Relaxed structures from a DFT study of C at the Σ9 (221)[1-10] symmetric tilt grain boundary in fcc Rh

They can include metastable forms and reference structures, such as a clean host or a free molecule. Learned potentials proposed many of the starting structures, and made any amorphous part.

A periodic cell (CRh152), relaxed in r2SCAN with the first 24 atoms held:
153
Lattice="5.3749 8.0623 0 -5.3749 8.0623 0 0 0 24.6096" pbc="T T T"
Rh 0.672 2.05 0.546
Rh -2.016 10.112 0.546
Rh 0.672 10.112 0.546
Rh 3.359 10.112 0.546
Rh -0.672 4.211 1.101
Rh 2.016 4.21 1.101
Rh -0.672 12.273 1.101
Rh 2.016 12.273 1.101
Rh -2.016 6.545 1.684
Rh 0.672 6.545 1.684
Rh 3.359 6.545 1.684
Rh 0.672 14.607 1.684
Rh -0.672 2.514 22.925
Rh -3.359 10.576 22.925
Rh -0.672 10.576 22.925
Rh 2.016 10.576 22.925
Rh -4.703 8.241 23.508
Rh -2.016 8.241 23.508
Rh 0.672 8.241 23.508
Rh 3.359 8.241 23.508
Rh -3.359 6.081 24.064
Rh -0.672 6.081 24.064
Rh 2.016 6.081 24.064
Rh -0.672 14.143 24.064
Rh -3.36 8.726 2.354
Rh -0.674 8.727 2.358
Rh 2.014 8.728 2.361
Rh 4.703 8.726 2.358
Rh 0.669 2.913 3.004
Rh -2.015 10.976 3.004
Rh 0.671 10.978 3.009
Rh 3.358 10.977 3.009
Rh -3.36 5.158 3.605
Rh -0.675 5.159 3.602
Rh 2.015 5.156 3.596
Rh -0.67 13.221 3.602
Rh -4.703 7.379 4.235
Rh -2.019 7.379 4.236
Rh 0.668 7.385 4.234
Rh 3.36 7.384 4.234
Rh -0.675 1.557 4.892
Rh -3.36 9.611 4.881
Rh -0.671 9.62 4.893
Rh 2.014 9.624 4.896
Rh -2.017 3.816 5.514
Rh 0.675 3.807 5.5
Rh -2.018 11.869 5.5
Rh 0.673 11.878 5.514
Rh -3.36 6.034 6.142
Rh -0.675 6.042 6.142
Rh 2.015 6.042 6.099
Rh -0.67 14.104 6.141
Rh -4.702 8.252 6.772
Rh -2.019 8.252 6.772
Rh 0.664 8.258 6.769
Rh 3.365 8.258 6.769
Rh -0.679 2.441 7.393
Rh -3.361 10.47 7.363
Rh -0.665 10.503 7.394
Rh 2.015 10.512 7.397
Rh 0.608 4.663 7.993
Rh -1.953 12.725 7.992
Rh -2.029 4.694 8.059
Rh 0.684 12.756 8.058
Rh -3.359 6.91 8.698
Rh -0.707 6.933 8.687
Rh 2.016 7 8.657
Rh -0.636 14.997 8.687
Rh 0.663 1.097 9.287
C 2.015 5.119 9.338
Rh -2.007 9.16 9.288
Rh 0.668 9.162 9.301
Rh 3.363 9.163 9.302
Rh -0.714 3.332 9.944
Rh -0.63 11.395 9.945
Rh 2.015 11.419 9.949
Rh 2.016 3.246 9.973
Rh -2.018 5.534 10.646
Rh 0.673 13.596 10.646
Rh 0.611 5.543 10.706
Rh 3.418 5.544 10.705
Rh -3.359 7.879 11.203
Rh -0.673 7.865 11.207
Rh 2.015 7.902 11.245
Rh 4.704 7.866 11.208
Rh 0.655 1.967 11.779
Rh -2.002 10.029 11.78
Rh 0.666 10.04 11.778
Rh 3.361 10.04 11.777
Rh -3.362 6.041 12.875
Rh -0.704 6.053 12.912
Rh 2.013 6.068 12.904
Rh -0.646 14.115 12.911
Rh -2.019 3.87 13.412
Rh 0.667 3.884 13.399
Rh -2.014 11.946 13.399
Rh 0.672 11.932 13.412
Rh -0.679 1.538 14.012
Rh -3.364 9.609 14.006
Rh -0.673 9.601 14.012
Rh 2.011 9.592 14.002
Rh -4.697 7.424 14.701
Rh -2.025 7.424 14.702
Rh 0.665 7.414 14.701
Rh 3.362 7.414 14.701
Rh -3.36 5.158 15.334
Rh -0.675 5.153 15.343
Rh 2.014 5.156 15.333
Rh -0.672 13.216 15.343
Rh 0.669 2.914 15.925
Rh -2.017 10.976 15.925
Rh 0.671 10.973 15.929
Rh 3.357 10.973 15.929
Rh -3.36 8.754 16.57
Rh -0.675 8.753 16.572
Rh 2.015 8.751 16.569
Rh 4.704 8.752 16.571
Rh -2.017 6.506 17.227
Rh 0.671 6.505 17.226
Rh 3.358 6.505 17.226
Rh 0.672 14.569 17.226
Rh -0.675 4.243 17.839
Rh 2.013 4.244 17.836
Rh -0.674 12.305 17.839
Rh 2.013 12.307 17.836
Rh 0.671 2.029 18.472
Rh -2.017 10.091 18.472
Rh 0.67 10.088 18.47
Rh 3.358 10.088 18.47
Rh -3.359 7.87 19.101
Rh -0.672 7.868 19.102
Rh 2.016 7.868 19.102
Rh 4.703 7.868 19.102
Rh -2.018 5.606 19.716
Rh 0.67 5.605 19.715
Rh 3.357 5.605 19.715
Rh 0.67 13.668 19.716
Rh -0.675 3.367 20.375
Rh 2.013 3.366 20.375
Rh -0.673 11.429 20.375
Rh 2.013 11.429 20.374
Rh 0.67 1.14 21.005
Rh -2.017 9.202 21.004
Rh 0.671 9.202 21.005
Rh 3.358 9.202 21.005
Rh -3.361 6.954 21.602
Rh -0.673 6.953 21.602
Rh 2.014 6.953 21.601
Rh -0.674 15.016 21.602
Rh -2.017 4.702 22.252
Rh 0.67 4.702 22.252
Rh -2.017 12.764 22.252
Rh 0.67 12.764 22.252

A periodic cell (CRh151), relaxed in r2SCAN with the first 24 atoms held:
152
Lattice="5.3749 8.0623 0 -5.3749 8.0623 0 0 0 24.6096" pbc="T T T"
Rh 0.672 2.05 0.546
Rh -2.016 10.112 0.546
Rh 0.672 10.112 0.546
Rh 3.359 10.112 0.546
Rh -0.672 4.211 1.101
Rh 2.016 4.21 1.101
Rh -0.672 12.273 1.101
Rh 2.016 12.273 1.101
Rh -2.016 6.545 1.684
Rh 0.672 6.545 1.684
Rh 3.359 6.545 1.684
Rh 0.672 14.607 1.684
Rh -0.672 2.514 22.925
Rh -3.359 10.576 22.925
Rh -0.672 10.576 22.925
Rh 2.016 10.576 22.925
Rh -4.703 8.241 23.508
Rh -2.016 8.241 23.508
Rh 0.672 8.241 23.508
Rh 3.359 8.241 23.508
Rh -3.359 6.081 24.064
Rh -0.672 6.081 24.064
Rh 2.016 6.081 24.064
Rh -0.672 14.143 24.064
Rh -3.36 8.725 2.369
Rh -0.672 8.725 2.371
Rh 2.014 8.725 2.369
Rh 4.702 8.723 2.368
Rh 0.671 2.91 3.016
Rh -2.016 10.973 3.02
Rh 0.671 10.973 3.02
Rh 3.358 10.972 3.016
Rh -3.359 5.156 3.612
Rh -0.672 5.156 3.611
Rh 2.014 5.156 3.612
Rh -0.673 13.217 3.631
Rh -4.704 7.377 4.25
Rh 3.358 7.377 4.25
Rh -2.018 7.376 4.251
Rh 0.671 7.376 4.251
Rh -0.673 1.548 4.911
Rh -3.363 9.611 4.911
Rh -0.674 9.61 4.913
Rh 2.016 9.611 4.911
Rh -2.015 3.81 5.521
Rh 0.672 3.81 5.521
Rh -2.017 11.871 5.527
Rh 0.672 11.872 5.527
Rh -3.362 6.03 6.16
Rh -0.672 6.03 6.157
Rh 2.018 6.029 6.16
Rh -0.672 14.091 6.166
Rh -4.709 8.244 6.809
Rh -2.023 8.246 6.798
Rh 0.676 8.246 6.798
Rh 3.363 8.245 6.809
Rh -0.672 2.444 7.399
Rh -3.359 10.508 7.405
Rh -0.672 10.504 7.409
Rh 2.015 10.508 7.404
Rh -2.019 4.677 8.062
Rh 0.677 4.677 8.063
Rh -2.016 12.737 8.075
Rh 0.672 12.737 8.075
Rh -3.364 6.882 8.713
Rh -0.672 6.897 8.703
Rh 2.019 6.881 8.714
Rh -0.672 14.915 8.738
Rh 0.65 1.047 9.319
Rh -2.025 9.148 9.295
Rh 0.681 9.148 9.294
Rh 3.382 9.11 9.32
Rh 2.026 3.344 9.946
Rh -0.672 3.36 9.931
Rh 2.005 11.406 9.944
Rh -0.672 11.391 9.95
Rh -2.024 5.505 10.639
Rh 0.677 5.505 10.638
Rh 3.388 5.49 10.716
Rh 0.642 13.551 10.715
C 4.701 8.795 10.898
Rh -3.346 7.836 11.19
Rh 2.003 7.836 11.191
Rh -0.671 7.871 11.193
Rh 0.684 1.957 11.775
Rh -2.021 10.018 11.766
Rh 0.673 10.018 11.766
Rh 3.342 10.021 11.775
Rh 4.705 7.338 12.132
Rh -3.368 6.039 12.861
Rh -0.676 6.034 12.858
Rh 2.017 6.037 12.861
Rh -1.992 12.009 13.321
Rh 0.644 12.007 13.323
Rh -2.017 3.885 13.401
Rh 0.668 3.884 13.401
Rh -0.677 1.567 14.046
Rh -3.354 9.647 14.004
Rh -0.676 9.63 13.987
Rh 2.002 9.646 14.005
Rh -4.714 7.431 14.622
Rh 3.366 7.428 14.62
Rh -2.018 7.428 14.662
Rh 0.67 7.428 14.663
Rh -0.675 13.249 15.238
Rh -3.382 5.174 15.294
Rh -0.673 5.177 15.322
Rh 2.035 5.173 15.293
Rh 0.676 2.931 15.918
Rh -2.01 10.999 15.889
Rh 0.663 11 15.889
Rh 3.352 10.994 15.918
Rh -3.36 8.757 16.538
Rh -0.673 8.767 16.536
Rh 2.014 8.757 16.537
Rh 4.702 8.759 16.553
Rh -2.02 6.514 17.196
Rh 0.674 6.513 17.196
Rh 3.363 6.523 17.183
Rh 0.667 14.586 17.183
Rh -0.675 4.257 17.824
Rh 2.018 4.26 17.814
Rh -0.674 12.33 17.791
Rh 2.007 12.323 17.814
Rh -2.02 10.095 18.438
Rh 0.673 10.095 18.439
Rh 0.672 2.037 18.455
Rh 3.355 10.099 18.454
Rh -3.361 7.876 19.084
Rh -0.672 7.875 19.081
Rh 2.015 7.875 19.083
Rh 4.702 7.875 19.081
Rh -2.019 5.616 19.699
Rh 0.671 5.615 19.699
Rh 3.358 5.619 19.696
Rh 0.668 13.682 19.696
Rh -0.674 11.441 20.337
Rh -0.674 3.373 20.363
Rh 2.014 3.372 20.358
Rh 2.012 11.434 20.358
Rh 0.67 1.146 20.996
Rh -2.015 9.21 20.987
Rh 0.669 9.21 20.987
Rh 3.358 9.208 20.996
Rh -3.36 6.959 21.593
Rh -0.673 6.959 21.593
Rh 2.013 6.959 21.592
Rh -0.673 15.022 21.594
Rh -2.018 4.705 22.242
Rh 0.671 4.705 22.242
Rh -2.017 12.769 22.237
Rh 0.669 12.768 22.237

A slab (CRh152, net moment 6.1 μB), relaxed in r2SCAN with the first 24 atoms held:
153
Lattice="5.3749 8.0623 0 -5.3749 8.0623 0 0 0 36.47" pbc="T T F"
Rh -0.674 2.498 16.539
Rh -3.361 10.56 16.539
Rh -0.673 10.56 16.539
Rh 2.014 10.56 16.539
Rh -4.705 8.234 17.149
Rh -2.017 8.234 17.149
Rh 0.67 8.234 17.149
Rh 3.358 8.234 17.149
Rh -3.361 6.07 17.683
Rh -0.674 6.07 17.683
Rh 2.014 6.069 17.683
Rh -0.673 14.132 17.683
Rh 0.67 2.067 18.78
Rh -2.017 10.13 18.78
Rh 0.67 10.13 18.78
Rh 3.358 10.13 18.78
Rh -0.674 4.225 19.342
Rh 2.014 4.225 19.342
Rh -0.673 12.287 19.342
Rh 2.014 12.287 19.342
Rh -2.017 6.571 19.915
Rh 0.67 6.571 19.915
Rh 3.358 6.571 19.915
Rh 0.67 14.633 19.915
Rh -3.365 5.971 6.5
Rh -0.677 5.971 6.5
Rh 2.01 5.971 6.501
Rh -0.677 14.033 6.5
Rh -2.021 3.79 7.076
Rh 0.666 3.79 7.076
Rh -2.021 11.852 7.076
Rh 0.666 11.852 7.076
Rh -0.677 1.584 7.682
Rh -3.364 9.647 7.682
Rh -0.677 9.647 7.682
Rh 2.01 9.647 7.682
Rh -4.706 7.411 8.237
Rh -2.019 7.411 8.237
Rh 0.669 7.411 8.237
Rh 3.356 7.411 8.237
Rh -3.36 5.15 8.933
Rh -0.673 5.15 8.933
Rh 2.014 5.15 8.933
Rh -0.673 13.212 8.933
Rh 0.671 2.882 9.569
Rh -2.016 10.944 9.569
Rh 0.671 10.944 9.569
Rh 3.359 10.944 9.569
Rh -3.36 8.699 10.166
Rh -0.673 8.699 10.166
Rh 2.015 8.699 10.166
Rh 4.702 8.699 10.166
Rh -2.017 6.474 10.822
Rh 0.67 6.474 10.822
Rh 3.358 6.474 10.822
Rh 0.67 14.536 10.822
Rh -0.675 4.231 11.431
Rh 2.013 4.231 11.431
Rh -0.675 12.294 11.431
Rh 2.013 12.294 11.431
Rh 0.669 2.007 12.081
Rh -2.018 10.069 12.081
Rh 0.669 10.069 12.081
Rh 3.357 10.069 12.081
Rh -3.361 7.854 12.704
Rh -0.673 7.854 12.703
Rh 2.014 7.854 12.704
Rh 4.701 7.854 12.704
Rh -2.018 5.595 13.331
Rh 0.67 5.595 13.331
Rh 3.357 5.595 13.331
Rh 0.67 13.658 13.331
Rh -0.675 3.347 13.989
Rh 2.012 3.348 13.989
Rh -0.675 11.41 13.989
Rh 2.012 11.41 13.989
Rh 0.669 1.122 14.62
Rh -2.018 9.184 14.62
Rh 0.669 9.184 14.62
Rh 3.357 9.184 14.62
Rh -3.362 6.948 15.224
Rh -0.675 6.948 15.224
Rh 2.013 6.948 15.224
Rh -0.675 15.011 15.224
Rh -2.019 4.691 15.861
Rh 0.669 4.691 15.861
Rh -2.019 12.753 15.861
Rh 0.669 12.753 15.861
Rh -3.362 8.755 20.606
Rh -0.674 8.754 20.609
Rh 2.012 8.753 20.609
Rh 4.701 8.755 20.606
Rh 0.669 2.942 21.258
Rh -2.018 11.005 21.251
Rh 0.669 11.007 21.251
Rh 3.355 11.005 21.251
Rh -3.362 5.189 21.848
Rh -0.675 5.186 21.846
Rh 2.012 5.186 21.846
Rh -0.674 13.251 21.848
Rh -4.706 7.412 22.482
Rh -2.018 7.409 22.478
Rh 0.668 7.408 22.481
Rh 3.355 7.409 22.478
Rh -0.679 1.588 23.14
Rh -3.356 9.65 23.14
Rh -0.672 9.653 23.143
Rh 2.011 9.653 23.143
Rh 0.671 3.848 23.761
Rh -2.021 3.852 23.763
Rh -2.013 11.915 23.763
Rh 0.67 11.915 23.765
Rh -3.363 6.07 24.386
Rh -0.677 6.07 24.385
Rh 2.016 6.07 24.385
Rh -0.672 14.132 24.387
Rh -4.706 8.29 25.043
Rh -2.018 8.295 25.038
Rh 0.668 8.289 25.044
Rh 3.357 8.295 25.038
Rh -0.665 2.471 25.647
Rh -3.369 10.532 25.647
Rh -0.674 10.534 25.65
Rh 2.014 10.534 25.651
Rh -2.022 4.707 26.297
Rh 0.671 4.714 26.269
Rh -2.013 12.769 26.297
Rh 0.671 12.763 26.305
Rh -3.356 6.946 26.901
Rh -0.667 6.929 26.91
Rh 2.009 6.93 26.91
Rh -0.676 15.008 26.901
Rh 0.67 1.127 27.543
Rh -2.013 9.209 27.545
Rh 0.671 9.197 27.534
Rh 3.356 9.209 27.544
Rh -0.742 3.396 28.192
Rh 2.08 3.396 28.193
Rh -0.659 11.474 28.248
Rh 1.999 11.473 28.249
Rh -2.059 5.661 28.791
Rh 3.395 5.661 28.791
Rh 0.668 13.719 28.796
Rh 0.669 5.653 28.91
Rh -0.69 7.838 29.407
Rh 2.023 7.838 29.407
Rh -3.358 7.87 29.396
Rh 4.694 7.869 29.394
C 0.668 3.821 29.523
Rh -1.964 10.003 30
Rh 0.668 10.024 29.972
Rh 3.3 10 30.001
Rh 0.666 2 30.091

A slab (CRh151, net moment 5.6 μB), relaxed in r2SCAN with the first 24 atoms held:
152
Lattice="5.3749 8.0623 0 -5.3749 8.0623 0 0 0 36.47" pbc="T T F"
Rh -0.674 2.498 16.539
Rh -3.361 10.56 16.539
Rh -0.673 10.56 16.539
Rh 2.014 10.56 16.539
Rh -4.705 8.234 17.149
Rh -2.017 8.234 17.149
Rh 0.67 8.234 17.149
Rh 3.358 8.234 17.149
Rh -3.361 6.07 17.683
Rh -0.674 6.07 17.683
Rh 2.014 6.069 17.683
Rh -0.673 14.132 17.683
Rh 0.67 2.067 18.78
Rh -2.017 10.13 18.78
Rh 0.67 10.13 18.78
Rh 3.358 10.13 18.78
Rh -0.674 4.225 19.342
Rh 2.014 4.225 19.342
Rh -0.673 12.287 19.342
Rh 2.014 12.287 19.342
Rh -2.017 6.571 19.915
Rh 0.67 6.571 19.915
Rh 3.358 6.571 19.915
Rh 0.67 14.633 19.915
Rh -3.365 5.971 6.501
Rh -0.677 5.971 6.501
Rh 2.01 5.971 6.501
Rh -0.677 14.034 6.501
Rh -2.021 3.79 7.076
Rh 0.666 3.79 7.076
Rh -2.021 11.852 7.076
Rh 0.666 11.852 7.076
Rh -0.677 1.584 7.682
Rh -3.365 9.647 7.682
Rh -0.677 9.647 7.682
Rh 2.01 9.647 7.682
Rh -4.706 7.412 8.237
Rh -2.019 7.412 8.237
Rh 0.669 7.411 8.237
Rh 3.356 7.411 8.237
Rh -3.36 5.15 8.934
Rh -0.673 5.15 8.934
Rh 2.014 5.15 8.934
Rh -0.673 13.212 8.934
Rh 0.671 2.882 9.569
Rh -2.016 10.944 9.569
Rh 0.671 10.944 9.569
Rh 3.359 10.944 9.569
Rh -3.36 8.699 10.166
Rh -0.673 8.699 10.166
Rh 2.015 8.7 10.166
Rh 4.702 8.7 10.166
Rh -2.017 6.474 10.823
Rh 0.67 6.474 10.823
Rh 3.357 6.474 10.823
Rh 0.67 14.536 10.822
Rh -0.675 4.232 11.431
Rh 2.013 4.232 11.431
Rh -0.675 12.294 11.431
Rh 2.013 12.294 11.431
Rh 0.669 2.007 12.082
Rh -2.018 10.069 12.082
Rh 0.669 10.069 12.082
Rh 3.357 10.069 12.082
Rh -3.361 7.854 12.704
Rh -0.674 7.854 12.704
Rh 2.014 7.854 12.704
Rh 4.701 7.854 12.703
Rh -2.018 5.595 13.331
Rh 0.67 5.596 13.331
Rh 3.357 5.596 13.331
Rh 0.67 13.658 13.331
Rh -0.675 3.347 13.989
Rh 2.012 3.348 13.989
Rh -0.675 11.41 13.989
Rh 2.012 11.41 13.989
Rh 0.669 1.122 14.62
Rh -2.018 9.185 14.62
Rh 0.669 9.184 14.62
Rh 3.356 9.184 14.62
Rh -3.362 6.948 15.224
Rh -0.675 6.948 15.224
Rh 2.012 6.948 15.224
Rh -0.675 15.011 15.224
Rh -2.019 4.691 15.861
Rh 0.668 4.691 15.861
Rh -2.019 12.753 15.861
Rh 0.669 12.754 15.861
Rh -3.363 8.754 20.607
Rh -0.675 8.755 20.607
Rh 2.011 8.754 20.604
Rh 4.701 8.754 20.606
Rh 0.669 2.945 21.249
Rh -2.019 11.005 21.25
Rh 0.669 11.004 21.257
Rh 3.356 11.005 21.251
Rh -3.361 5.189 21.846
Rh -0.676 5.192 21.847
Rh 2.014 5.189 21.845
Rh -0.675 13.249 21.844
Rh -4.706 7.408 22.477
Rh -2.021 7.413 22.497
Rh 0.669 7.412 22.48
Rh 3.357 7.411 22.474
Rh -0.672 1.592 23.14
Rh -3.364 9.657 23.142
Rh -0.678 9.655 23.143
Rh 2.019 9.652 23.139
Rh -2.014 3.856 23.761
Rh 0.67 3.853 23.756
Rh -2.02 11.913 23.764
Rh 0.671 11.91 23.755
Rh -3.363 6.068 24.399
Rh -0.667 6.066 24.4
Rh 2.013 6.07 24.38
Rh -0.677 14.133 24.381
Rh -4.704 8.292 25.039
Rh -2.017 8.298 25.03
Rh 0.667 8.291 25.041
Rh 3.357 8.294 25.034
Rh -0.675 2.473 25.644
Rh 2.005 10.532 25.646
Rh -3.357 10.535 25.651
Rh -0.667 10.537 25.656
Rh -2.016 4.709 26.305
Rh 0.668 4.704 26.287
Rh -2.019 12.768 26.292
Rh 0.672 12.778 26.262
Rh -3.363 6.942 26.913
Rh 2.017 6.942 26.891
Rh -0.683 6.955 26.905
Rh -0.664 14.989 26.903
Rh 0.678 1.142 27.532
Rh 0.662 9.194 27.544
Rh 3.362 9.206 27.53
Rh -2.019 9.23 27.591
Rh -0.659 3.42 28.229
Rh 1.986 3.406 28.218
Rh -0.764 11.439 28.206
Rh 2.076 11.461 28.183
Rh 3.316 5.642 28.775
Rh -1.982 5.684 28.798
Rh 0.666 5.656 28.793
Rh 0.673 13.711 28.913
Rh 2.031 7.848 29.381
Rh 4.691 7.823 29.401
Rh -3.358 7.871 29.38
Rh -0.666 7.879 29.374
C 0.64 11.869 29.505
Rh 0.646 1.963 29.955
Rh 3.421 9.991 29.978
Rh 0.728 10.043 30.067

A slab (CRh152, net moment 8.5 μB), relaxed in r2SCAN with the first 24 atoms held:
153
Lattice="5.3749 8.0623 0 -5.3749 8.0623 0 0 0 36.47" pbc="T T F"
Rh -0.674 2.498 16.539
Rh -3.361 10.56 16.539
Rh -0.673 10.56 16.539
Rh 2.014 10.56 16.539
Rh -4.705 8.234 17.149
Rh -2.017 8.234 17.149
Rh 0.67 8.234 17.149
Rh 3.358 8.234 17.149
Rh -3.361 6.07 17.683
Rh -0.674 6.07 17.683
Rh 2.014 6.069 17.683
Rh -0.673 14.132 17.683
Rh 0.67 2.067 18.78
Rh -2.017 10.13 18.78
Rh 0.67 10.13 18.78
Rh 3.358 10.13 18.78
Rh -0.674 4.225 19.342
Rh 2.014 4.225 19.342
Rh -0.673 12.287 19.342
Rh 2.014 12.287 19.342
Rh -2.017 6.571 19.915
Rh 0.67 6.571 19.915
Rh 3.358 6.571 19.915
Rh 0.67 14.633 19.915
C 0.666 2.054 6.478
Rh -3.375 5.992 6.5
Rh -0.694 6.01 6.478
Rh 2.029 6.01 6.479
Rh -0.664 14.054 6.499
Rh 0.668 3.864 6.965
Rh -2.066 3.829 7.068
Rh -1.975 11.892 7.069
Rh 0.668 11.86 7.072
Rh -0.745 1.528 7.611
Rh -3.295 9.59 7.609
Rh -0.659 9.643 7.673
Rh 1.995 9.641 7.672
Rh -2.009 7.397 8.246
Rh 0.668 7.403 8.242
Rh 3.348 7.397 8.246
Rh -4.707 7.367 8.281
Rh -3.354 5.141 8.944
Rh -0.669 5.139 8.929
Rh 2.01 5.139 8.929
Rh -0.679 13.204 8.944
Rh 0.67 2.89 9.578
Rh -2.025 10.947 9.56
Rh 0.671 10.941 9.568
Rh 3.367 10.947 9.56
Rh -3.37 8.708 10.159
Rh -0.678 8.705 10.168
Rh 2.018 8.704 10.168
Rh 4.71 8.708 10.16
Rh -2.019 6.482 10.828
Rh 0.67 6.476 10.82
Rh 3.36 6.481 10.828
Rh 0.671 14.533 10.828
Rh -0.678 4.234 11.429
Rh 2.016 4.234 11.429
Rh -0.671 12.292 11.439
Rh 2.009 12.292 11.44
Rh 0.669 2.001 12.082
Rh -2.018 10.07 12.08
Rh 0.669 10.069 12.083
Rh 3.356 10.07 12.08
Rh -3.356 7.849 12.71
Rh 4.696 7.849 12.709
Rh -0.672 7.855 12.704
Rh 2.013 7.855 12.704
Rh -2.014 5.592 13.331
Rh 0.67 5.595 13.329
Rh 3.354 5.592 13.331
Rh 0.67 13.651 13.329
Rh -0.675 3.347 13.988
Rh 2.011 3.347 13.988
Rh -0.676 11.41 13.992
Rh 2.012 11.41 13.992
Rh 0.669 1.122 14.613
Rh -2.019 9.185 14.62
Rh 0.669 9.185 14.622
Rh 3.357 9.185 14.62
Rh -3.364 6.947 15.222
Rh -0.675 6.948 15.223
Rh 2.013 6.948 15.224
Rh -0.672 15.009 15.222
Rh -2.017 4.691 15.862
Rh 0.669 4.691 15.861
Rh -2.02 12.753 15.862
Rh 0.669 12.752 15.864
Rh -3.362 8.754 20.608
Rh -0.675 8.754 20.608
Rh 2.013 8.754 20.607
Rh 4.7 8.754 20.608
Rh 0.669 2.944 21.251
Rh -2.019 11.007 21.251
Rh 0.669 11.007 21.251
Rh 3.356 11.007 21.251
Rh -3.362 5.189 21.848
Rh -0.674 5.188 21.848
Rh 2.013 5.188 21.848
Rh -0.674 13.251 21.848
Rh -4.706 7.411 22.48
Rh -2.018 7.411 22.479
Rh 0.669 7.411 22.479
Rh 3.356 7.411 22.479
Rh -0.674 1.593 23.141
Rh -3.361 9.655 23.141
Rh -0.674 9.655 23.141
Rh 2.014 9.655 23.141
Rh -2.017 3.855 23.765
Rh 0.671 3.855 23.765
Rh -2.017 11.917 23.765
Rh 0.671 11.917 23.765
Rh -3.362 6.07 24.387
Rh -0.674 6.07 24.387
Rh 2.013 6.07 24.387
Rh -0.674 14.132 24.387
Rh -4.706 8.293 25.04
Rh -2.018 8.293 25.04
Rh 0.669 8.293 25.04
Rh 3.357 8.293 25.04
Rh -0.673 2.475 25.646
Rh -3.361 10.537 25.646
Rh -0.673 10.537 25.646
Rh 2.014 10.537 25.646
Rh -2.016 4.7 26.303
Rh 0.671 4.7 26.303
Rh -2.016 12.763 26.303
Rh 0.671 12.763 26.303
Rh -3.359 6.944 26.902
Rh -0.672 6.944 26.902
Rh 2.015 6.944 26.902
Rh -0.672 15.006 26.902
Rh 0.671 1.15 27.536
Rh -2.016 9.213 27.536
Rh 0.671 9.213 27.536
Rh 3.359 9.213 27.536
Rh -0.674 3.412 28.232
Rh 2.013 3.412 28.232
Rh -0.674 11.475 28.232
Rh 2.013 11.475 28.232
Rh -2.02 5.647 28.788
Rh 0.667 5.647 28.788
Rh 3.355 5.647 28.788
Rh 0.667 13.709 28.788
Rh -3.364 7.853 29.394
Rh -0.677 7.853 29.394
Rh 2.011 7.853 29.394
Rh 4.698 7.853 29.394
Rh 0.667 1.972 29.969
Rh -2.02 10.035 29.969
Rh 0.667 10.035 29.968
Rh 3.355 10.035 29.969
